Relaxed crystal structures

Li3Si (P63/mmc), relaxed in r2SCAN:
{"group": "P6_3/mmc", "cell": {"a": 5.616, "c": 4.489}, "sites": [["Si", "2c", "1/3", "2/3", 0.25], ["Li", "6h", 0.8219, 0.6438, 0.25]]}

Li3Cu (P63/mmc), relaxed in r2SCAN:
{"group": "P6_3/mmc", "cell": {"a": 5.595, "c": 4.507}, "sites": [["Cu", "2c", "1/3", "2/3", 0.25], ["Li", "6h", 0.8258, 0.6516, 0.25]]}

Li3Pt (P63/mmc), relaxed in r2SCAN:
{"group": "P6_3/mmc", "cell": {"a": 5.412, "c": 4.43}, "sites": [["Pt", "2c", "1/3", "2/3", 0.25], ["Li", "6h", 0.8224, 0.6448, 0.25]]}

Li3Au (P63/mmc), relaxed in r2SCAN:
{"group": "P6_3/mmc", "cell": {"a": 5.637, "c": 4.554}, "sites": [["Au", "2c", "1/3", "2/3", 0.25], ["Li", "6h", 0.8251, 0.6502, 0.25]]}
